Relaxed structures from a DFT study of Cl on O's site in free-standing monolayer BiOCl

They can include metastable forms and reference structures, such as a clean host or a free molecule. Learned potentials proposed many of the starting structures, and made any amorphous part.

A slab (Bi50Cl51O49, charge -1), relaxed in HSE06:
150
Lattice="19.2772 0 0 0 19.2772 0 0 0 21" pbc="T T F"
Cl 15.408 0.238 7.102
Cl 7.725 0.043 7.346
Cl 11.554 0.029 7.314
Cl 3.801 3.8 7.293
Cl 7.701 3.851 7.34
Cl 11.55 3.875 7.302
Cl 15.454 3.917 7.344
Cl 7.663 7.716 7.35
Cl 11.531 7.704 7.316
Cl 15.462 7.71 7.342
Cl 0.093 11.53 7.338
Cl 11.519 11.512 7.301
Cl 15.382 11.481 7.318
Cl 7.672 11.573 7.35
Cl 15.28 15.326 7.252
Cl 11.534 15.418 7.305
Cl 0.145 3.815 7.408
Cl 0.047 7.745 7.4
Cl 3.849 7.753 7.378
Cl 3.847 11.614 7.407
Cl 0.024 15.318 7.363
Cl 7.707 15.406 7.364
Cl 19.196 19.26 7.376
Cl 3.862 0.018 7.484
Cl 3.876 15.484 7.483
Bi 17.158 1.695 8.583
Bi 2.115 2.2 8.647
Bi 9.651 1.949 8.738
Bi 13.437 1.974 8.725
Bi 9.626 9.627 8.746
Bi 13.476 9.623 8.726
Bi 13.486 13.437 8.698
Bi 9.629 13.475 8.74
Bi 9.641 17.346 8.737
Bi 13.473 17.282 8.725
Bi 5.864 1.904 8.813
Bi 5.793 5.809 8.825
Bi 9.637 5.794 8.752
Bi 13.504 5.793 8.752
Bi 17.351 5.779 8.834
Bi 17.34 9.635 8.772
Bi 1.938 9.709 8.797
Bi 5.781 9.659 8.791
Bi 5.782 13.509 8.798
Bi 17.36 13.499 8.761
Bi 17.367 17.251 8.753
Bi 5.769 17.352 8.822
Bi 1.934 5.89 8.856
Bi 1.878 13.541 8.851
Bi 1.848 17.397 9.104
O 17.021 19.198 9.762
O 13.514 0.018 9.947
O 19.254 13.375 9.943
O 17.163 15.344 9.946
O 13.443 15.369 9.936
O 9.671 -0.001 9.986
O 7.766 1.949 10.026
O 11.568 1.944 9.992
O 15.395 1.992 9.972
O 5.805 3.849 10.032
O 2.002 3.893 10.02
O 9.652 3.881 9.995
O 13.452 3.887 9.976
O 7.702 5.8 10.026
O 11.553 5.813 9.993
O 15.422 5.826 9.996
O 5.798 7.729 10.045
O 9.611 7.711 10.01
O 13.481 7.71 10.017
O 11.536 9.607 9.984
O 15.406 9.6 9.991
O 0.005 9.689 10.047
O 7.701 9.652 10.033
O 9.626 11.546 9.998
O 13.446 11.506 9.978
O 17.307 11.544 10.043
O 15.339 13.407 9.985
O 7.74 13.484 10.025
O 11.546 13.453 9.992
O 9.665 15.414 9.986
O 19.111 17.21 10.011
O 7.763 17.34 10.043
O 11.59 17.342 9.975
O 15.317 17.273 10.026
O 5.891 0.033 10.055
O 3.845 1.883 10.077
O 17.39 3.963 10.143
O 0.039 5.835 10.12
O 3.87 5.852 10.056
O 17.374 7.728 10.054
O 1.937 7.772 10.088
O 3.883 9.664 10.075
O 1.973 11.596 10.081
O 5.78 11.59 10.058
O 3.884 13.548 10.122
O 5.839 15.398 10.088
O 1.94 15.5 10.234
O 4.034 17.347 10.172
Cl 0.063 1.579 10.342
O 1.981 18.739 10.81
Bi 11.563 11.546 11.246
Bi 11.579 15.385 11.239
Bi 15.388 15.357 11.228
Bi 15.411 19.219 11.186
Bi 11.612 19.271 11.241
Bi 15.444 3.799 11.286
Bi 7.72 3.867 11.284
Bi 11.576 3.879 11.26
Bi 3.885 7.731 11.327
Bi 7.726 7.726 11.3
Bi 11.556 7.71 11.27
Bi 15.386 7.728 11.26
Bi 0.007 7.833 11.329
Bi 3.864 11.569 11.328
Bi 7.73 11.57 11.282
Bi 15.395 11.558 11.272
Bi 19.23 11.647 11.289
Bi 7.779 15.424 11.295
Bi 7.81 19.265 11.294
Bi 3.833 3.826 11.36
Bi 3.976 15.388 11.363
Bi 4.032 0.014 11.459
Bi 19.142 4.058 11.481
Bi 0.033 15.63 11.556
Bi 0.703 18.405 12.541
Cl 13.456 1.961 12.644
Cl 9.696 1.935 12.675
Cl 5.933 2.01 12.739
Cl 1.972 5.816 12.742
Cl 5.827 5.818 12.716
Cl 9.643 5.805 12.692
Cl 13.453 5.812 12.682
Cl 9.625 9.632 12.698
Cl 13.458 9.592 12.687
Cl 17.324 9.621 12.71
Cl 1.946 9.663 12.743
Cl 5.81 9.656 12.73
Cl 17.182 13.338 12.73
Cl 13.41 13.425 12.674
Cl 9.668 13.481 12.691
Cl 13.418 17.348 12.658
Cl 9.713 17.354 12.674
Cl 17.181 2.188 12.799
Cl 17.429 5.813 12.799
Cl 5.839 13.52 12.755
Cl 1.907 13.561 12.77
Cl 17.129 17.211 12.783
Cl 6.023 17.357 12.768
Cl 2.299 2.11 12.908
Cl 2.8 17.823 13.898

A slab (Bi50Cl51O49, charge +1), relaxed in r2SCAN+rVV10:
150
Lattice="19.2536 0 0 0 19.2536 0 0 0 21" pbc="T T F"
Cl 15.381 0.039 7.704
Cl 3.872 3.812 7.705
Cl 7.725 0.005 7.84
Cl 11.54 0.006 7.847
Cl 7.712 3.845 7.847
Cl 11.528 3.846 7.839
Cl 0.089 3.888 7.847
Cl 15.389 3.87 7.828
Cl 3.865 7.73 7.85
Cl 11.54 7.709 7.848
Cl 11.549 11.546 7.843
Cl 15.404 11.54 7.847
Cl 3.85 11.565 7.847
Cl 7.704 11.559 7.843
Cl 7.714 15.396 7.848
Cl 11.558 15.403 7.85
Cl 3.864 19.233 7.83
Cl 19.165 19.215 7.847
Cl 0.004 7.732 7.875
Cl 7.695 7.701 7.85
Cl 15.397 7.711 7.858
Cl 0.001 11.553 7.859
Cl 3.856 15.395 7.859
Cl 15.388 15.374 7.85
Cl 19.252 15.373 7.876
Bi 17.033 1.742 8.988
Bi 2.22 2.112 8.991
Bi 5.887 1.903 9.226
Bi 9.627 1.926 9.238
Bi 13.366 1.949 9.225
Bi 5.804 5.814 9.248
Bi 9.624 5.783 9.239
Bi 13.454 5.803 9.231
Bi 1.949 9.645 9.212
Bi 5.79 9.642 9.222
Bi 9.624 9.632 9.23
Bi 13.456 9.635 9.217
Bi 17.316 9.618 9.217
Bi 1.938 13.487 9.217
Bi 5.797 13.47 9.218
Bi 9.63 13.473 9.23
Bi 13.464 13.463 9.221
Bi 17.305 13.461 9.211
Bi 5.8 17.302 9.232
Bi 9.63 17.322 9.239
Bi 13.45 17.29 9.248
Bi 1.918 5.813 9.253
Bi 17.314 5.773 9.269
Bi 1.94 17.333 9.271
Bi 17.337 17.293 9.253
O 3.888 1.894 10.444
O 15.366 1.958 10.442
O 2.069 3.871 10.383
O 17.183 19.234 10.38
O 13.48 0.003 10.475
Cl -0.001 1.923 10.498
O 7.719 1.925 10.51
O 11.535 1.926 10.51
O 5.774 3.848 10.476
O 9.623 3.861 10.504
O 13.436 3.86 10.478
O 3.881 5.82 10.507
O 7.694 5.786 10.505
O 11.541 5.795 10.505
O 15.359 5.807 10.491
O 1.934 7.743 10.52
O 5.795 7.721 10.498
O 9.616 7.708 10.503
O 13.458 7.721 10.501
O 17.331 7.7 10.523
O 0.001 9.644 10.489
O 3.869 9.639 10.494
O 7.704 9.639 10.503
O 11.54 9.63 10.496
O 15.393 9.62 10.494
O 13.471 11.542 10.496
O 17.319 11.548 10.495
O 1.935 11.557 10.495
O 5.783 11.563 10.496
O 9.627 11.552 10.499
O 0 13.461 10.489
O 3.861 13.485 10.495
O 7.713 13.475 10.496
O 11.549 13.466 10.503
O 15.385 13.466 10.493
O 1.923 15.405 10.524
O 5.796 15.384 10.502
O 9.637 15.396 10.503
O 13.459 15.383 10.497
O 17.32 15.361 10.521
O 3.896 17.298 10.493
O 7.713 17.31 10.506
O 11.56 17.318 10.504
O 15.373 17.284 10.506
O 5.818 19.245 10.479
O 9.631 19.244 10.504
O 17.309 3.995 10.615
O 0.032 5.814 10.555
O 19.221 17.291 10.556
O 1.946 19.109 10.618
Bi 3.888 0.008 11.746
Bi 15.368 3.843 11.745
Bi 3.847 3.865 11.729
Bi 15.408 19.24 11.728
Bi 7.693 3.864 11.782
Bi 11.536 3.874 11.787
Bi 3.878 7.726 11.767
Bi 7.71 7.723 11.782
Bi 11.537 7.715 11.777
Bi 15.365 7.73 11.75
Bi 0.023 7.813 11.774
Bi 11.548 11.549 11.769
Bi 15.396 11.55 11.76
Bi 0 11.553 11.761
Bi 3.858 11.555 11.76
Bi 7.707 11.555 11.769
Bi 19.231 15.292 11.774
Bi 3.889 15.374 11.751
Bi 7.717 15.389 11.777
Bi 11.545 15.382 11.781
Bi 15.377 15.38 11.767
Bi 7.72 19.231 11.788
Bi 11.562 19.241 11.782
Bi 19.07 4.146 12.005
Bi 0.187 18.96 12.01
Cl 5.807 1.922 13.123
Cl 9.627 1.925 13.139
Cl 13.447 1.928 13.122
Cl 5.785 5.781 13.141
Cl 13.449 5.79 13.148
Cl 13.478 9.62 13.149
Cl 5.776 13.484 13.149
Cl 5.806 17.314 13.149
Cl 13.468 17.323 13.14
Cl 1.963 1.833 13.154
Cl 17.289 2.012 13.151
Cl 1.944 5.789 13.169
Cl 9.615 5.776 13.152
Cl 5.783 9.639 13.151
Cl 9.62 9.63 13.156
Cl 17.335 9.638 13.152
Cl 1.921 9.65 13.159
Cl 1.919 13.466 13.152
Cl 9.634 13.474 13.156
Cl 13.471 13.465 13.15
Cl 17.332 13.454 13.159
Cl 9.639 17.329 13.151
Cl 17.307 17.315 13.169
Cl 17.367 5.797 13.293
Cl 1.887 17.306 13.296

A slab (Bi50Cl51O49, charge +1), relaxed in rev-vdW-DF2:
150
Lattice="19.3842 0 0 0 19.3842 0 0 0 21" pbc="T T F"
Cl 15.489 0.039 7.71
Cl 3.894 3.839 7.711
Cl 7.775 0.008 7.826
Cl 11.616 0.008 7.831
Cl 0.069 3.908 7.831
Cl 7.767 3.869 7.831
Cl 11.609 3.869 7.825
Cl 15.498 3.878 7.798
Cl 0.003 7.781 7.847
Cl 3.892 7.771 7.827
Cl 7.752 7.75 7.831
Cl 11.621 7.755 7.829
Cl 15.498 7.761 7.832
Cl 0.001 11.631 7.827
Cl 3.882 11.638 7.819
Cl 7.758 11.634 7.821
Cl 11.626 11.627 7.821
Cl 15.503 11.623 7.819
Cl -0.001 15.48 7.848
Cl 3.887 15.5 7.833
Cl 7.763 15.507 7.829
Cl 11.632 15.51 7.83
Cl 15.493 15.489 7.827
Cl 3.886 19.382 7.8
Cl 19.316 19.351 7.831
Bi 17.153 1.803 8.998
Bi 2.232 2.076 9.001
Bi 5.928 1.923 9.221
Bi 9.692 1.938 9.236
Bi 13.456 1.954 9.22
Bi 1.935 5.838 9.234
Bi 5.844 5.847 9.237
Bi 9.69 5.82 9.232
Bi 13.544 5.839 9.224
Bi 17.434 5.807 9.244
Bi 1.96 9.704 9.188
Bi 5.831 9.704 9.204
Bi 9.69 9.695 9.217
Bi 13.549 9.699 9.2
Bi 17.432 9.684 9.191
Bi 1.953 13.577 9.191
Bi 5.836 13.562 9.2
Bi 9.695 13.566 9.217
Bi 13.554 13.557 9.203
Bi 17.425 13.558 9.188
Bi 5.841 17.422 9.224
Bi 9.695 17.441 9.232
Bi 13.541 17.414 9.237
Bi 17.451 17.424 9.234
Bi 1.951 17.455 9.246
O 2.042 3.898 10.421
O 17.34 19.364 10.418
O 13.565 0.001 10.485
Cl -0.001 1.936 10.498
O 3.919 1.918 10.456
O 7.772 1.938 10.523
O 11.612 1.939 10.523
O 15.465 1.959 10.453
O 5.819 3.876 10.486
O 9.689 3.887 10.514
O 13.535 3.883 10.487
O 7.75 5.826 10.512
O 11.624 5.832 10.511
O 15.472 5.841 10.494
O 0.02 5.858 10.543
O 3.903 5.851 10.504
O 1.945 7.788 10.511
O 5.833 7.771 10.499
O 9.686 7.76 10.507
O 13.551 7.771 10.499
O 17.447 7.758 10.513
O 0.001 9.711 10.476
O 3.893 9.699 10.488
O 7.757 9.701 10.502
O 11.622 9.695 10.497
O 15.497 9.688 10.486
O 1.949 11.634 10.485
O 5.822 11.637 10.492
O 9.692 11.63 10.499
O 13.563 11.624 10.491
O 17.436 11.628 10.484
O 0 13.55 10.476
O 3.888 13.573 10.487
O 7.763 13.565 10.497
O 11.627 13.56 10.502
O 15.491 13.562 10.487
O 1.938 15.504 10.514
O 5.834 15.49 10.5
O 9.699 15.501 10.507
O 13.552 15.489 10.499
O 17.44 15.473 10.511
O 3.913 17.42 10.496
O 7.761 17.429 10.512
O 11.635 17.435 10.512
O 15.482 17.409 10.503
O 19.364 17.404 10.545
O 5.85 19.378 10.488
O 9.696 19.374 10.514
O 17.426 3.981 10.576
O 1.96 19.279 10.58
Bi 3.9 0.004 11.766
Bi 3.869 3.889 11.754
Bi 7.747 3.891 11.808
Bi 11.62 3.898 11.811
Bi 15.486 3.872 11.764
Bi 3.901 7.779 11.775
Bi 7.761 7.774 11.799
Bi 11.619 7.769 11.795
Bi 15.476 7.782 11.761
Bi 0.016 7.867 11.779
Bi 0 11.631 11.763
Bi 3.882 11.633 11.767
Bi 7.757 11.633 11.782
Bi 11.628 11.628 11.782
Bi 15.503 11.629 11.767
Bi 19.369 15.395 11.779
Bi 3.909 15.479 11.762
Bi 7.766 15.492 11.796
Bi 11.624 15.487 11.799
Bi 15.485 15.482 11.775
Bi 7.766 19.363 11.812
Bi 11.64 19.37 11.808
Bi 15.517 19.373 11.753
Bi 19.25 4.17 11.995
Bi 0.138 19.092 12
Cl 1.971 1.866 13.17
Cl 5.843 1.936 13.152
Cl 9.693 1.938 13.172
Cl 13.541 1.94 13.151
Cl 17.412 2.005 13.167
Cl 1.939 5.824 13.2
Cl 5.823 5.824 13.167
Cl 9.685 5.82 13.18
Cl 13.551 5.829 13.171
Cl 1.931 9.713 13.174
Cl 5.816 9.701 13.17
Cl 9.688 9.696 13.178
Cl 13.572 9.69 13.168
Cl 17.454 9.706 13.168
Cl 17.453 13.547 13.174
Cl 1.93 13.555 13.169
Cl 5.813 13.57 13.169
Cl 9.696 13.564 13.178
Cl 13.568 13.56 13.169
Cl 5.834 17.431 13.172
Cl 9.7 17.441 13.18
Cl 13.561 17.436 13.166
Cl 17.443 17.436 13.2
Cl 17.484 5.831 13.287
Cl 1.9 17.428 13.29

A slab (Bi50Cl51O49, net moment 1 μB), relaxed in rev-vdW-DF2:
150
Lattice="19.3842 0 0 0 19.3842 0 0 0 21" pbc="T T F"
Cl 3.971 0.153 7.505
Cl 15.41 0.151 7.502
Cl 7.764 0.029 7.648
Cl 11.62 0.028 7.648
Cl 3.879 3.9 7.649
Cl 15.503 3.901 7.646
Cl 7.751 7.742 7.65
Cl 11.633 7.742 7.65
Cl 0 11.623 7.648
Cl 3.89 11.614 7.639
Cl 7.762 11.607 7.631
Cl 11.622 11.607 7.631
Cl 15.494 11.614 7.638
Cl 0 15.374 7.569
Cl 3.937 15.457 7.627
Cl 7.762 15.508 7.633
Cl 11.622 15.508 7.632
Cl 15.447 15.456 7.626
Cl 0.001 19.367 7.614
Cl -0.001 3.905 7.718
Cl 7.757 3.886 7.651
Cl 11.627 3.886 7.65
Cl -0.001 7.749 7.673
Cl 3.875 7.743 7.663
Cl 15.508 7.744 7.663
Bi 17.247 1.868 8.949
Bi 2.138 1.866 8.953
Bi 5.878 1.953 9.034
Bi 13.507 1.953 9.033
Bi 1.941 9.694 9.038
Bi 5.819 9.692 9.041
Bi 9.692 9.683 9.046
Bi 13.565 9.692 9.041
Bi 17.443 9.694 9.037
Bi 5.831 13.546 9.012
Bi 13.553 13.546 9.012
Bi 1.942 13.587 9.012
Bi 9.692 13.555 9.034
Bi 17.442 13.586 9.011
Bi 5.82 17.411 9.031
Bi 9.692 17.448 9.038
Bi 13.565 17.412 9.03
Bi 1.884 17.468 9.042
Bi 17.499 17.468 9.04
Bi 9.692 1.941 9.06
Bi 1.934 5.791 9.068
Bi 5.833 5.836 9.061
Bi 9.692 5.819 9.067
Bi 13.552 5.836 9.06
Bi 17.452 5.791 9.067
O 2.222 19.351 10.123
O 17.159 19.351 10.116
O -0.001 17.342 10.212
O 5.808 0.003 10.292
O 13.577 0.003 10.291
O 7.764 1.942 10.341
O 11.621 1.942 10.34
O 3.914 1.998 10.325
O 15.471 1.999 10.323
O 5.834 3.902 10.344
O 9.692 3.884 10.34
O 13.551 3.902 10.344
O 3.884 5.815 10.344
O 7.759 5.83 10.343
O 11.625 5.829 10.343
O 15.501 5.815 10.344
O 1.94 7.768 10.341
O 5.813 7.759 10.339
O 9.692 7.757 10.343
O 13.572 7.759 10.338
O 17.444 7.768 10.34
O 0 9.714 10.318
O 3.879 9.694 10.323
O 7.755 9.682 10.325
O 11.63 9.682 10.325
O 15.505 9.694 10.323
O 1.943 11.642 10.312
O 5.825 11.621 10.317
O 9.692 11.614 10.316
O 13.559 11.621 10.316
O 17.441 11.642 10.311
O 0 13.594 10.293
O 3.905 13.561 10.305
O 7.772 13.552 10.316
O 11.613 13.552 10.316
O 15.479 13.561 10.304
O 1.973 15.496 10.333
O 5.847 15.475 10.304
O 9.692 15.509 10.306
O 13.537 15.475 10.304
O 17.41 15.495 10.332
O 3.93 17.373 10.336
O 7.745 17.441 10.311
O 11.64 17.441 10.31
O 15.454 17.372 10.335
O 9.692 19.377 10.328
O 1.915 3.888 10.382
O 17.469 3.888 10.38
O 0 5.862 10.369
Cl 19.381 1.566 10.659
Bi 0 15.561 11.525
Bi 3.886 19.341 11.53
Bi 15.5 19.342 11.528
Bi 3.9 3.906 11.598
Bi 7.756 3.883 11.635
Bi 11.629 3.883 11.635
Bi 15.486 3.907 11.597
Bi 0 7.846 11.618
Bi 3.876 7.779 11.609
Bi 7.757 7.763 11.624
Bi 11.628 7.763 11.623
Bi 15.508 7.779 11.609
Bi 3.871 11.638 11.597
Bi 7.754 11.627 11.6
Bi 11.63 11.627 11.6
Bi 15.513 11.638 11.596
Bi 0 11.688 11.591
Bi 3.916 15.463 11.577
Bi 7.764 15.495 11.597
Bi 11.621 15.495 11.597
Bi 15.468 15.462 11.575
Bi 7.748 19.372 11.612
Bi 11.637 19.373 11.611
Bi 0.001 4.081 11.704
Cl 9.693 1.918 13.005
Cl 5.858 1.951 12.993
Cl 13.527 1.951 12.992
Cl 5.818 5.818 13.021
Cl 9.693 5.823 13.025
Cl 13.566 5.818 13.02
Cl 1.94 9.712 13.009
Cl 5.81 9.692 13.008
Cl 9.692 9.688 13.013
Cl 13.574 9.692 13.008
Cl 17.443 9.712 13.009
Cl 1.951 13.536 12.993
Cl 17.432 13.536 12.993
Cl 5.842 13.554 13
Cl 9.692 13.566 13
Cl 13.542 13.555 12.999
Cl 5.862 17.427 12.999
Cl 13.523 17.427 12.998
Cl 9.693 17.453 12.989
Cl 1.916 5.845 13.058
Cl 17.467 5.845 13.058
Cl 1.956 17.447 13.158
Cl 17.428 17.447 13.159
Cl 1.986 1.927 13.357
Cl 17.393 1.923 13.361
Bi -0.001 0.035 13.498

A slab (Bi50Cl51O49, charge -1), relaxed in rev-vdW-DF2:
150
Lattice="19.3842 0 0 0 19.3842 0 0 0 21" pbc="T T F"
Cl 4.117 0.412 7.203
Cl 7.833 3.919 7.645
Cl 3.924 4.057 7.555
Cl 7.836 19.375 7.645
Cl 15.514 0.023 7.669
Cl 15.517 3.834 7.7
Cl 11.65 3.869 7.686
Cl 19.346 3.915 7.722
Cl 3.891 7.813 7.671
Cl 7.785 7.799 7.662
Cl 11.65 7.772 7.682
Cl 15.5 7.759 7.689
Cl 19.354 7.778 7.692
Cl 3.874 11.638 7.698
Cl 15.5 11.643 7.69
Cl 19.374 11.631 7.706
Cl 7.753 11.653 7.683
Cl 11.629 11.652 7.688
Cl 3.839 15.46 7.708
Cl 7.716 15.522 7.705
Cl 11.624 15.519 7.708
Cl 19.367 19.291 7.674
Cl 11.636 19.371 7.716
Cl 19.354 15.43 7.759
Cl 15.537 15.532 7.759
Bi 2.291 1.864 8.671
Bi 5.924 1.958 9.034
Bi 9.711 1.941 9.112
Bi 17.26 1.873 9.079
Bi 1.925 5.803 9.088
Bi 5.859 5.846 9.069
Bi 9.716 5.824 9.098
Bi 13.568 5.805 9.128
Bi 17.441 5.779 9.118
Bi 1.944 9.676 9.081
Bi 5.829 9.7 9.082
Bi 9.702 9.7 9.092
Bi 13.56 9.696 9.092
Bi 17.423 9.683 9.086
Bi 1.925 13.538 9.137
Bi 5.814 13.561 9.11
Bi 9.693 13.578 9.111
Bi 13.567 13.585 9.121
Bi 17.421 13.574 9.13
Bi 1.878 17.352 9.14
Bi 5.818 17.439 9.141
Bi 9.692 17.46 9.115
Bi 13.515 1.934 9.153
Bi 13.579 17.44 9.169
Bi 17.483 17.506 9.292
O 2.448 0 9.736
O 5.888 0.024 10.227
O 3.906 2.11 10.179
O 5.885 3.933 10.332
O 3.909 5.843 10.318
O 17.242 0.014 10.362
O 11.614 1.926 10.418
O 7.791 1.97 10.378
O 15.458 1.981 10.414
O 9.718 3.898 10.366
O 13.531 3.882 10.397
O 17.483 3.855 10.418
O 1.907 3.986 10.396
O 11.636 5.84 10.393
O 15.509 5.814 10.388
O 7.791 5.861 10.358
O 19.354 5.868 10.404
O 1.937 7.759 10.379
O 5.836 7.774 10.364
O 9.712 7.78 10.374
O 13.568 7.757 10.377
O 17.428 7.772 10.383
O 3.887 9.682 10.363
O 7.767 9.702 10.366
O 11.638 9.704 10.376
O 15.484 9.69 10.378
O 19.378 9.688 10.356
O 1.942 11.598 10.396
O 5.822 11.622 10.38
O 9.69 11.637 10.378
O 13.56 11.638 10.381
O 17.422 11.604 10.393
O 3.889 13.545 10.405
O 19.361 13.506 10.416
O 7.751 13.569 10.39
O 11.617 13.566 10.39
O 15.497 13.558 10.4
O 5.803 15.489 10.409
O 9.681 15.508 10.397
O 13.533 15.497 10.412
O 7.721 17.415 10.374
O 11.622 17.447 10.409
O 9.674 19.374 10.392
O 13.575 19.381 10.43
O 1.908 15.412 10.488
O 17.469 15.488 10.477
O 3.823 17.339 10.461
O 15.487 17.391 10.463
Cl 0.201 1.593 10.578
O 0.156 17.498 10.657
Bi 7.672 0.029 11.636
Bi 3.881 3.885 11.555
Bi 3.896 7.75 11.626
Bi 15.499 7.756 11.648
Bi 3.633 19.365 11.593
Bi 15.55 0.003 11.743
Bi 7.753 3.904 11.662
Bi 11.631 3.895 11.687
Bi 15.546 3.86 11.718
Bi 7.772 7.765 11.651
Bi 11.634 7.768 11.668
Bi 19.376 7.81 11.655
Bi 3.877 11.596 11.669
Bi 7.758 11.627 11.658
Bi 11.63 11.634 11.664
Bi 15.495 11.622 11.66
Bi 19.371 11.586 11.673
Bi 3.895 15.444 11.705
Bi 7.756 15.506 11.677
Bi 11.618 15.505 11.688
Bi 15.495 15.502 11.742
Bi 11.609 19.375 11.697
Bi 0.056 4.064 11.755
Bi 19.362 15.367 11.759
Bi 0.693 18.905 12.462
Cl 5.916 2.034 13.008
Cl 5.844 5.852 13.045
Cl 5.764 17.461 13.046
Cl 9.682 1.945 13.063
Cl 13.514 1.981 13.088
Cl 17.263 2.053 13.137
Cl 13.547 5.843 13.085
Cl 17.467 5.837 13.102
Cl 1.906 5.865 13.103
Cl 9.705 5.861 13.079
Cl 1.951 9.665 13.075
Cl 5.817 9.684 13.067
Cl 9.692 9.707 13.076
Cl 13.558 9.694 13.077
Cl 17.433 9.675 13.091
Cl 1.916 13.406 13.114
Cl 5.824 13.536 13.096
Cl 13.522 13.536 13.101
Cl 17.433 13.487 13.128
Cl 9.673 13.557 13.084
Cl 9.655 17.438 13.071
Cl 13.503 17.396 13.11
Cl 17.242 17.275 13.168
Cl 2.086 2.114 13.28
Cl 1.722 16.815 13.797
